Relaxed structures: P213 PdGa(100) on Fm-3m Au(111)

3 cells of PdGa(100) on 10 of Au(111), with [010] along [1-21]; the film is strained by +3.0% and −0.9% in the plane and −0.8% along its normal. The learned potential PET-MAD placed the film on the substrate, for up to three pairs of terminations. DFT then relaxed up to 6 Å on each side of the interface, with the rest of the substrate held and the rest of the film rigid, and the same atoms of each slab alone.

The interface (50 Au, 30 Ga and 30 Pd atoms), relaxed in r2SCAN+rVV10:
110
Lattice="0 5.0357 0 -14.5368 0 0 0 0 35.84" pbc="T T F"
Au -14.535 1.676 6.861
Au -11.628 1.676 6.861
Au -8.721 1.676 6.861
Au -5.813 1.676 6.861
Au -2.906 1.676 6.861
Au -13.082 4.194 6.861
Au -10.174 4.194 6.861
Au -7.267 4.194 6.861
Au -4.36 4.194 6.861
Au -1.452 4.194 6.861
Au -13.083 2.514 9.289
Au -10.176 2.514 9.289
Au -7.268 2.514 9.289
Au -4.361 2.514 9.289
Au -1.454 2.514 9.289
Au -11.629 5.032 9.289
Au -8.722 5.032 9.289
Au -5.814 5.032 9.289
Au -2.907 5.032 9.289
Au 0 5.032 9.289
Au -13.083 0.839 11.66
Au -10.176 0.839 11.66
Au -7.268 0.839 11.66
Au -4.361 0.839 11.66
Au -1.454 0.839 11.66
Au -11.629 3.357 11.66
Au -8.722 3.357 11.66
Au -5.815 3.357 11.66
Au -2.907 3.357 11.66
Au 0 3.357 11.66
Au -11.642 1.633 13.988
Au -2.921 1.632 13.981
Au -0.011 1.631 13.957
Au -8.732 1.661 13.983
Au -5.829 1.658 13.983
Au -13.088 4.197 14.046
Au -1.467 4.188 14.043
Au -10.168 4.199 14.077
Au -4.39 4.199 14.075
Au -7.281 4.256 14.079
Au -7.282 2.535 16.242
Au -13.132 2.439 16.259
Au -10.22 2.361 16.291
Au -4.354 2.353 16.282
Au -1.455 2.412 16.267
Au -11.648 4.845 16.564
Au -2.934 4.814 16.553
Au -0.036 4.97 16.556
Au -8.797 4.926 16.671
Au -5.817 4.961 16.681
Ga -0.106 2.524 18.491
Pd -12.197 1.541 18.645
Pd -2.643 1.589 18.606
Ga -5.085 2.455 18.639
Pd -7.428 1.382 18.669
Ga -9.752 2.438 18.717
Ga -7.466 3.955 19.177
Ga -12.307 4.077 19.218
Ga -2.606 4.126 19.219
Pd -0.155 0.03 19.375
Pd -9.86 4.952 19.441
Pd -5.018 4.973 19.439
Pd -1.2 2.582 20.828
Pd -6.081 2.529 20.93
Pd -10.92 2.561 20.942
Ga -13.302 1.513 20.953
Ga -8.465 1.452 21.009
Ga -3.597 1.486 20.959
Pd -13.334 3.982 21.838
Pd -3.622 3.958 21.834
Ga -10.867 4.993 21.799
Ga -6.015 4.966 21.798
Ga -1.157 5.007 21.762
Pd -8.481 3.95 21.863
Pd -7.44 1.447 23.3
Pd -12.307 1.455 23.286
Pd -2.592 1.451 23.273
Ga -9.922 2.464 23.349
Ga -5.058 2.468 23.339
Ga -0.239 2.472 23.313
Ga -12.354 4.056 24.209
Ga -7.508 4.056 24.209
Ga -2.662 4.056 24.209
Pd -9.881 0.011 24.274
Pd -5.035 0.011 24.274
Pd -0.19 0.011 24.274
Ga -13.268 1.536 25.745
Ga -8.422 1.536 25.745
Ga -3.576 1.536 25.745
Pd -10.877 2.516 25.672
Pd -6.032 2.516 25.672
Pd -1.186 2.516 25.672
Pd -13.29 3.966 26.595
Pd -8.444 3.966 26.595
Pd -3.599 3.966 26.595
Ga -10.849 4.989 26.598
Ga -6.003 4.989 26.598
Ga -1.158 4.989 26.598
Pd -12.296 1.483 28.089
Pd -7.451 1.483 28.089
Pd -2.605 1.483 28.089
Ga -9.894 2.429 28.332
Ga -5.048 2.429 28.332
Ga -0.203 2.429 28.332
Pd -9.813 4.965 28.902
Pd -4.967 4.965 28.902
Pd -0.121 4.965 28.902
Ga -12.195 4.044 28.954
Ga -7.35 4.044 28.954
Ga -2.504 4.044 28.954

The strained slab of P213 PdGa(100) alone (30 Ga and 30 Pd atoms), relaxed in r2SCAN+rVV10:
60
Lattice="0 5.0357 0 -14.5368 0 0 0 0 24" pbc="T T F"
Ga -9.786 2.48 6.824
Ga -4.941 2.479 6.824
Ga -0.095 2.48 6.824
Pd -7.413 1.549 6.858
Pd -2.568 1.549 6.858
Pd -12.259 1.55 6.857
Ga -12.329 4.098 7.417
Ga -7.484 4.098 7.418
Ga -2.638 4.098 7.418
Pd -9.886 5.024 7.646
Pd -5.04 5.023 7.646
Pd -0.194 5.024 7.646
Pd -10.903 2.558 9.137
Pd -6.057 2.558 9.138
Pd -1.212 2.558 9.137
Ga -13.289 1.486 9.185
Ga -8.444 1.486 9.185
Ga -3.599 1.486 9.185
Ga -10.859 4.981 10.011
Ga -6.013 4.981 10.011
Ga -1.168 4.981 10.011
Pd -13.321 3.963 10.059
Pd -8.476 3.963 10.059
Pd -3.63 3.963 10.059
Pd -12.306 1.442 11.511
Pd -7.46 1.442 11.511
Pd -2.615 1.442 11.511
Ga -9.931 2.472 11.559
Ga -5.086 2.473 11.559
Ga -0.24 2.472 11.559
Ga -12.369 4.048 12.431
Ga -7.523 4.048 12.431
Ga -2.677 4.048 12.431
Pd -9.896 0.003 12.497
Pd -5.05 0.003 12.497
Pd -0.205 0.003 12.497
Pd -10.892 2.508 13.895
Pd -6.047 2.508 13.895
Pd -1.201 2.508 13.895
Ga -13.283 1.528 13.968
Ga -8.437 1.528 13.968
Ga -3.591 1.528 13.968
Pd -13.305 3.959 14.818
Pd -8.459 3.959 14.818
Pd -3.614 3.959 14.818
Ga -10.864 4.982 14.821
Ga -6.019 4.982 14.821
Ga -1.173 4.982 14.821
Pd -12.311 1.476 16.312
Pd -7.466 1.476 16.312
Pd -2.62 1.476 16.312
Ga -9.909 2.422 16.555
Ga -5.064 2.422 16.555
Ga -0.218 2.422 16.555
Pd -9.828 4.957 17.125
Pd -4.982 4.957 17.125
Pd -0.136 4.957 17.125
Ga -12.21 4.036 17.177
Ga -7.365 4.036 17.177
Ga -2.519 4.036 17.177
